Relaxed crystal structures

CsBiTe2 (C2/c), relaxed in r2SCAN+rVV10:
{"group": "C2/c", "cell": {"a": 9.448, "b": 11.656, "c": 7.884, "beta": 118.09}, "sites": [["Cs", "4e", 0, 0.6454, 0.25], ["Bi", "4e", 0, 0.0548, 0.25], ["Te", "8f", 0.2178, 0.9024, 0.197]]}

BaBi2Te4 (Pnma), relaxed in r2SCAN+rVV10:
{"group": "Pnma", "cell": {"a": 13.856, "b": 4.521, "c": 16.44}, "sites": [["Ba", "4c", 0.7646, 0.25, 0.6737], ["Bi", "4c", 0.4244, 0.25, 0.0958], ["Bi", "4c", 0.4384, 0.25, 0.607], ["Te", "4c", 0.2043, 0.25, 0.161], ["Te", "4c", 0.1301, 0.25, 0.4663], ["Te", "4c", 0.5321, 0.25, 0.7834], ["Te", "4c", 0.4049, 0.25, 0.4223]]}
